Relaxed structures from a DFT study of SiH2Cl2 adsorbed on Ni/Si-terminated NiSi(111) precovered with 2.6 Si per nm²

They can include metastable forms and reference structures, such as a clean host or a free molecule. Learned potentials proposed many of the starting structures, and made any amorphous part.

A slab (Cl2H2Ni42Si52), relaxed in rev-vdW-DF2 with the first 51 atoms held:
98
Lattice="12.2077 0 0 -3.6401 9.4845 0 0 0 27.5" pbc="T T F"
Si 10.925 0.632 6
Si 5.643 3.794 6
Si 0.36 6.955 6
Ni 10.224 2.833 6.214
Ni 4.942 5.995 6.214
Ni -0.341 9.156 6.214
Si 5.426 0.475 6.349
Si 0.144 3.637 6.349
Si 7.069 6.798 6.349
Si 1.746 1.488 6.425
Si 8.671 4.65 6.425
Si 3.389 7.811 6.425
Ni 3.874 2.291 6.56
Ni -1.409 5.453 6.56
Ni 5.516 8.614 6.56
Si 8.455 1.331 6.774
Si 3.172 4.492 6.774
Si -2.11 7.654 6.774
Ni 6.365 2.25 7.511
Ni 1.083 5.412 7.511
Ni 8.008 8.573 7.511
Ni -0.119 1.743 7.78
Ni 6.806 4.905 7.78
Ni 1.523 8.066 7.78
Si 9.998 2.662 8.517
Si 4.716 5.824 8.517
Si -0.567 8.985 8.517
Ni 2.372 1.702 8.731
Ni 9.297 4.863 8.731
Ni 4.015 8.025 8.731
Si 6.102 0.357 8.942
Si 4.499 2.505 8.866
Si 0.82 3.518 8.942
Si -0.783 5.667 8.866
Si 7.745 6.68 8.942
Si 6.142 8.828 8.866
Ni 8.229 1.16 9.077
Ni 2.947 4.321 9.077
Ni -2.336 7.483 9.077
Si 0.603 0.2 9.291
Si 7.528 3.361 9.291
Si 2.246 6.522 9.291
Ni 10.721 1.119 10.028
Ni 5.438 4.28 10.028
Ni 0.156 7.441 10.028
Ni 4.236 0.612 10.296
Ni -1.046 3.773 10.296
Ni 5.879 6.934 10.296
Si 2.147 1.531 11.033
Si 9.072 4.692 11.033
Si 3.789 7.854 11.033
Ni 6.743 0.564 11.227
Ni 1.459 3.725 11.229
Ni 8.383 6.887 11.229
Si 8.875 1.352 11.432
Si 5.189 2.38 11.436
Si 3.591 4.511 11.431
Si -0.092 5.542 11.434
Si -1.693 7.674 11.424
Si 6.832 8.704 11.436
Ni 0.387 0.019 11.61
Ni 7.311 3.179 11.608
Ni 2.031 6.341 11.607
Si -0.311 2.231 11.797
Si 6.614 5.391 11.795
Si 1.334 8.552 11.79
Ni -0.777 9.467 12.546
Ni 9.784 3.149 12.558
Ni 4.503 6.308 12.553
Ni 3.332 2.547 12.809
Ni -1.95 5.711 12.809
Ni 4.976 8.871 12.809
Si 6.552 0.321 13.548
Si 1.278 3.488 13.553
Si 8.202 6.648 13.552
Ni 5.724 2.452 13.722
Ni 0.443 5.618 13.716
Ni 7.372 8.776 13.721
Si 9.604 1.175 14.025
Ni -0.43 1.804 13.995
Si 7.883 2.899 13.993
Si 4.317 4.339 14.025
Ni 6.494 4.961 13.992
Si 2.603 6.074 13.993
Si -0.967 7.503 14.007
Ni 1.205 8.126 13.987
Si -2.677 9.241 13.993
Si 4.193 0.851 14.337
Si -1.078 4.012 14.342
Si 5.846 7.171 14.337
Si 2.025 1.68 14.912
Si 8.957 4.82 14.88
Si 3.678 7.996 14.894
H 1.225 7.944 17.043
Cl 1.263 5.081 17.476
Cl -1.478 7.05 17.563
Si 0.549 6.96 17.924
H 0.767 7.204 19.369

A slab (Cl2H2Ni42Si52), relaxed in rev-vdW-DF2 with the first 51 atoms held:
98
Lattice="12.2077 0 0 -3.6401 9.4845 0 0 0 27.5" pbc="T T F"
Si 10.925 0.632 6
Si 5.643 3.794 6
Si 0.36 6.955 6
Ni 10.224 2.833 6.214
Ni 4.942 5.995 6.214
Ni -0.341 9.156 6.214
Si 5.426 0.475 6.349
Si 0.144 3.637 6.349
Si 7.069 6.798 6.349
Si 1.746 1.488 6.425
Si 8.671 4.65 6.425
Si 3.389 7.811 6.425
Ni 3.874 2.291 6.56
Ni -1.409 5.453 6.56
Ni 5.516 8.614 6.56
Si 8.455 1.331 6.774
Si 3.172 4.492 6.774
Si -2.11 7.654 6.774
Ni 6.365 2.25 7.511
Ni 1.083 5.412 7.511
Ni 8.008 8.573 7.511
Ni -0.119 1.743 7.78
Ni 6.806 4.905 7.78
Ni 1.523 8.066 7.78
Si 9.998 2.662 8.517
Si 4.716 5.824 8.517
Si -0.567 8.985 8.517
Ni 2.372 1.702 8.731
Ni 9.297 4.863 8.731
Ni 4.015 8.025 8.731
Si 6.102 0.357 8.942
Si 4.499 2.505 8.866
Si 0.82 3.518 8.942
Si -0.783 5.667 8.866
Si 7.745 6.68 8.942
Si 6.142 8.828 8.866
Ni 8.229 1.16 9.077
Ni 2.947 4.321 9.077
Ni -2.336 7.483 9.077
Si 0.603 0.2 9.291
Si 7.528 3.361 9.291
Si 2.246 6.522 9.291
Ni 10.721 1.119 10.028
Ni 5.438 4.28 10.028
Ni 0.156 7.441 10.028
Ni 4.236 0.612 10.296
Ni -1.046 3.773 10.296
Ni 5.879 6.934 10.296
Si 2.147 1.531 11.033
Si 9.072 4.692 11.033
Si 3.789 7.854 11.033
Ni 6.741 0.564 11.229
Ni 1.46 3.725 11.227
Ni 8.384 6.886 11.229
Si 8.872 1.351 11.424
Si 5.19 2.381 11.436
Si 3.592 4.513 11.432
Si -0.094 5.542 11.436
Si -1.691 7.673 11.431
Si 6.833 8.703 11.434
Ni 0.388 0.018 11.607
Ni 7.312 3.18 11.61
Ni 2.029 6.34 11.608
Si -0.308 2.229 11.79
Si 6.614 5.392 11.796
Si 1.331 8.552 11.795
Ni 9.788 3.144 12.546
Ni 4.501 6.311 12.558
Ni -0.78 9.469 12.553
Ni 3.333 2.548 12.809
Ni -1.951 5.708 12.809
Ni 4.975 8.873 12.809
Si 1.27 3.482 13.548
Si 6.559 0.324 13.551
Si 8.203 6.649 13.553
Ni 5.729 2.453 13.721
Ni 0.441 5.613 13.722
Ni 7.369 8.779 13.716
Si 9.598 1.179 14.006
Ni -0.437 1.803 13.987
Si 7.889 2.917 13.993
Si 4.322 4.336 14.025
Ni 6.495 4.964 13.995
Si 2.6 6.059 13.993
Si -0.966 7.5 14.025
Ni 1.211 8.122 13.992
Si -2.68 9.235 13.994
Si 4.204 0.847 14.337
Si -1.09 4.012 14.337
Si 5.847 7.173 14.342
Si 2.035 1.673 14.895
Si 8.95 4.841 14.912
Si 3.674 7.98 14.877
H -0.44 1.603 17.055
Cl 9.061 0.702 17.547
Cl 8.166 8.222 17.475
Si 11.085 0.613 17.925
H 11.289 0.85 19.373

A slab (Cl2H2Ni42Si52), relaxed in rev-vdW-DF2 with the first 51 atoms held:
98
Lattice="12.2077 0 0 -3.6401 9.4845 0 0 0 27.5" pbc="T T F"
Si 10.925 0.632 6
Si 5.643 3.794 6
Si 0.36 6.955 6
Ni 10.224 2.833 6.214
Ni 4.942 5.995 6.214
Ni -0.341 9.156 6.214
Si 5.426 0.475 6.349
Si 0.144 3.637 6.349
Si 7.069 6.798 6.349
Si 1.746 1.488 6.425
Si 8.671 4.65 6.425
Si 3.389 7.811 6.425
Ni 3.874 2.291 6.56
Ni -1.409 5.453 6.56
Ni 5.516 8.614 6.56
Si 8.455 1.331 6.774
Si 3.172 4.492 6.774
Si -2.11 7.654 6.774
Ni 6.365 2.25 7.511
Ni 1.083 5.412 7.511
Ni 8.008 8.573 7.511
Ni -0.119 1.743 7.78
Ni 6.806 4.905 7.78
Ni 1.523 8.066 7.78
Si 9.998 2.662 8.517
Si 4.716 5.824 8.517
Si -0.567 8.985 8.517
Ni 2.372 1.702 8.731
Ni 9.297 4.863 8.731
Ni 4.015 8.025 8.731
Si 6.102 0.357 8.942
Si 4.499 2.505 8.866
Si 0.82 3.518 8.942
Si -0.783 5.667 8.866
Si 7.745 6.68 8.942
Si 6.142 8.828 8.866
Ni 8.229 1.16 9.077
Ni 2.947 4.321 9.077
Ni -2.336 7.483 9.077
Si 0.603 0.2 9.291
Si 7.528 3.361 9.291
Si 2.246 6.522 9.291
Ni 10.721 1.119 10.028
Ni 5.438 4.28 10.028
Ni 0.156 7.441 10.028
Ni 4.236 0.612 10.296
Ni -1.046 3.773 10.296
Ni 5.879 6.934 10.296
Si 2.147 1.531 11.033
Si 9.072 4.692 11.033
Si 3.789 7.854 11.033
Ni 6.742 0.563 11.229
Ni 1.458 3.725 11.229
Ni 8.385 6.887 11.227
Si 8.874 1.35 11.431
Si 5.19 2.38 11.434
Si 3.589 4.512 11.423
Si -0.093 5.543 11.436
Si -1.691 7.675 11.432
Si 6.832 8.703 11.436
Ni 0.386 0.017 11.608
Ni 7.313 3.179 11.607
Ni 2.03 6.342 11.61
Si -0.311 2.229 11.795
Si 6.617 5.391 11.79
Si 1.331 8.554 11.797
Ni 4.505 6.305 12.546
Ni 9.785 3.146 12.553
Ni -0.781 9.472 12.558
Ni 3.332 2.55 12.809
Ni -1.95 5.71 12.809
Ni 4.974 8.87 12.81
Si 8.194 6.644 13.549
Si 6.56 0.327 13.553
Si 1.277 3.486 13.552
Ni 5.726 2.457 13.716
Ni 0.446 5.615 13.721
Ni 7.366 8.775 13.722
Si 9.599 1.177 14.025
Ni -0.431 1.8 13.993
Si 7.885 2.912 13.994
Si 4.315 4.341 14.006
Ni 6.487 4.965 13.987
Si 2.606 6.08 13.992
Si -0.961 7.498 14.026
Ni 1.212 8.127 13.995
Si -2.683 9.222 13.993
Si 4.204 0.85 14.342
Si -1.079 4.009 14.338
Si 5.835 7.174 14.337
Si 2.031 1.658 14.879
Si 8.96 4.835 14.894
Si 3.667 8.003 14.913
H 6.487 4.777 17.049
Cl 6.487 1.914 17.482
Cl 3.771 3.916 17.555
Si 5.795 3.802 17.927
H 6.007 4.043 19.373

A slab (Cl2H2Ni42Si52), relaxed in rev-vdW-DF2 with the first 51 atoms held:
98
Lattice="12.2077 0 0 -3.6401 9.4845 0 0 0 27.5" pbc="T T F"
Si 10.925 0.632 6
Si 5.643 3.794 6
Si 0.36 6.955 6
Ni 10.224 2.833 6.214
Ni 4.942 5.995 6.214
Ni -0.341 9.156 6.214
Si 5.426 0.475 6.349
Si 0.144 3.637 6.349
Si 7.069 6.798 6.349
Si 1.746 1.488 6.425
Si 8.671 4.65 6.425
Si 3.389 7.811 6.425
Ni 3.874 2.291 6.56
Ni -1.409 5.453 6.56
Ni 5.516 8.614 6.56
Si 8.455 1.331 6.774
Si 3.172 4.492 6.774
Si -2.11 7.654 6.774
Ni 6.365 2.25 7.511
Ni 1.083 5.412 7.511
Ni 8.008 8.573 7.511
Ni -0.119 1.743 7.78
Ni 6.806 4.905 7.78
Ni 1.523 8.066 7.78
Si 9.998 2.662 8.517
Si 4.716 5.824 8.517
Si -0.567 8.985 8.517
Ni 2.372 1.702 8.731
Ni 9.297 4.863 8.731
Ni 4.015 8.025 8.731
Si 6.102 0.357 8.942
Si 4.499 2.505 8.866
Si 0.82 3.518 8.942
Si -0.783 5.667 8.866
Si 7.745 6.68 8.942
Si 6.142 8.828 8.866
Ni 8.229 1.16 9.077
Ni 2.947 4.321 9.077
Ni -2.336 7.483 9.077
Si 0.603 0.2 9.291
Si 7.528 3.361 9.291
Si 2.246 6.522 9.291
Ni 10.721 1.119 10.028
Ni 5.438 4.28 10.028
Ni 0.156 7.441 10.028
Ni 4.236 0.612 10.296
Ni -1.046 3.773 10.296
Ni 5.879 6.934 10.296
Si 2.147 1.531 11.033
Si 9.072 4.692 11.033
Si 3.789 7.854 11.033
Ni 6.742 0.563 11.228
Ni 1.459 3.726 11.229
Ni 8.385 6.886 11.227
Si 8.873 1.351 11.428
Si 5.191 2.381 11.435
Si 3.592 4.511 11.43
Si -0.092 5.543 11.435
Si -1.691 7.674 11.431
Si 6.833 8.704 11.433
Ni 0.389 0.018 11.607
Ni 7.313 3.18 11.609
Ni 2.031 6.341 11.609
Si -0.309 2.229 11.791
Si 6.616 5.391 11.795
Si 1.332 8.552 11.794
Ni 9.786 3.145 12.553
Ni 4.503 6.307 12.553
Ni -0.779 9.47 12.553
Ni 3.334 2.548 12.807
Ni -1.948 5.71 12.807
Ni 4.975 8.871 12.808
Si 6.558 0.323 13.549
Si 8.204 6.648 13.55
Si 1.276 3.482 13.553
Ni 5.728 2.452 13.721
Ni 0.446 5.614 13.72
Ni 7.37 8.777 13.712
Si 9.6 1.177 14.013
Ni -0.434 1.801 13.985
Si 7.886 2.912 13.996
Si 4.321 4.338 14.023
Ni 6.496 4.963 13.993
Si 2.605 6.07 13.996
Si -0.964 7.5 14.025
Ni 1.211 8.124 13.991
Si -2.679 9.232 13.995
Si 4.202 0.849 14.338
Si -1.083 4.013 14.334
Si 5.847 7.171 14.335
Si 2.034 1.669 14.897
Si 8.957 4.834 14.899
Si 3.675 7.993 14.894
H 9.622 0.079 16.949
Cl 8.371 8.002 17.451
Cl -0.477 1.851 17.845
Si 10.73 0.055 17.937
H 6.632 9.335 19.331

A slab (Cl2H2Ni42Si52), relaxed in rev-vdW-DF2 with the first 51 atoms held:
98
Lattice="12.2077 0 0 -3.6401 9.4845 0 0 0 27.5" pbc="T T F"
Si 10.925 0.632 6
Si 5.643 3.794 6
Si 0.36 6.955 6
Ni 10.224 2.833 6.214
Ni 4.942 5.995 6.214
Ni -0.341 9.156 6.214
Si 5.426 0.475 6.349
Si 0.144 3.637 6.349
Si 7.069 6.798 6.349
Si 1.746 1.488 6.425
Si 8.671 4.65 6.425
Si 3.389 7.811 6.425
Ni 3.874 2.291 6.56
Ni -1.409 5.453 6.56
Ni 5.516 8.614 6.56
Si 8.455 1.331 6.774
Si 3.172 4.492 6.774
Si -2.11 7.654 6.774
Ni 6.365 2.25 7.511
Ni 1.083 5.412 7.511
Ni 8.008 8.573 7.511
Ni -0.119 1.743 7.78
Ni 6.806 4.905 7.78
Ni 1.523 8.066 7.78
Si 9.998 2.662 8.517
Si 4.716 5.824 8.517
Si -0.567 8.985 8.517
Ni 2.372 1.702 8.731
Ni 9.297 4.863 8.731
Ni 4.015 8.025 8.731
Si 6.102 0.357 8.942
Si 4.499 2.505 8.866
Si 0.82 3.518 8.942
Si -0.783 5.667 8.866
Si 7.745 6.68 8.942
Si 6.142 8.828 8.866
Ni 8.229 1.16 9.077
Ni 2.947 4.321 9.077
Ni -2.336 7.483 9.077
Si 0.603 0.2 9.291
Si 7.528 3.361 9.291
Si 2.246 6.522 9.291
Ni 10.721 1.119 10.028
Ni 5.438 4.28 10.028
Ni 0.156 7.441 10.028
Ni 4.236 0.612 10.296
Ni -1.046 3.773 10.296
Ni 5.879 6.934 10.296
Si 2.147 1.531 11.033
Si 9.072 4.692 11.033
Si 3.789 7.854 11.033
Ni 6.742 0.564 11.229
Ni 1.459 3.725 11.23
Ni 8.383 6.886 11.229
Si 8.874 1.352 11.432
Si 5.189 2.381 11.436
Si 3.592 4.513 11.431
Si -0.092 5.542 11.437
Si -1.694 7.672 11.421
Si 6.832 8.705 11.435
Ni 0.387 0.019 11.608
Ni 7.311 3.179 11.609
Ni 2.03 6.341 11.609
Si -0.312 2.23 11.796
Si 6.613 5.391 11.796
Si 1.335 8.552 11.789
Ni -0.776 9.465 12.541
Ni 9.782 3.15 12.56
Ni 4.501 6.309 12.556
Ni 3.331 2.548 12.809
Ni -1.95 5.71 12.81
Ni 4.976 8.872 12.806
Si 6.551 0.319 13.552
Si 1.278 3.485 13.555
Si 8.203 6.65 13.55
Ni 5.723 2.45 13.722
Ni 0.444 5.615 13.723
Ni 7.372 8.777 13.721
Si 9.603 1.173 14.025
Ni -0.432 1.802 13.994
Si 7.88 2.894 13.994
Si 4.319 4.338 14.024
Ni 6.496 4.961 13.994
Si 2.603 6.073 13.998
Si -0.969 7.504 13.999
Ni 1.204 8.125 13.985
Si -2.676 9.245 13.988
Si 4.189 0.851 14.333
Si -1.079 4.009 14.342
Si 5.847 7.172 14.338
Si 2.025 1.681 14.921
Si 8.955 4.817 14.871
Si 3.68 7.993 14.891
H 0.369 5.66 16.904
Cl -1.901 7.355 17.509
Si -0.012 6.652 17.94
Cl 1.33 8.211 17.891
H -0.032 6.099 19.314
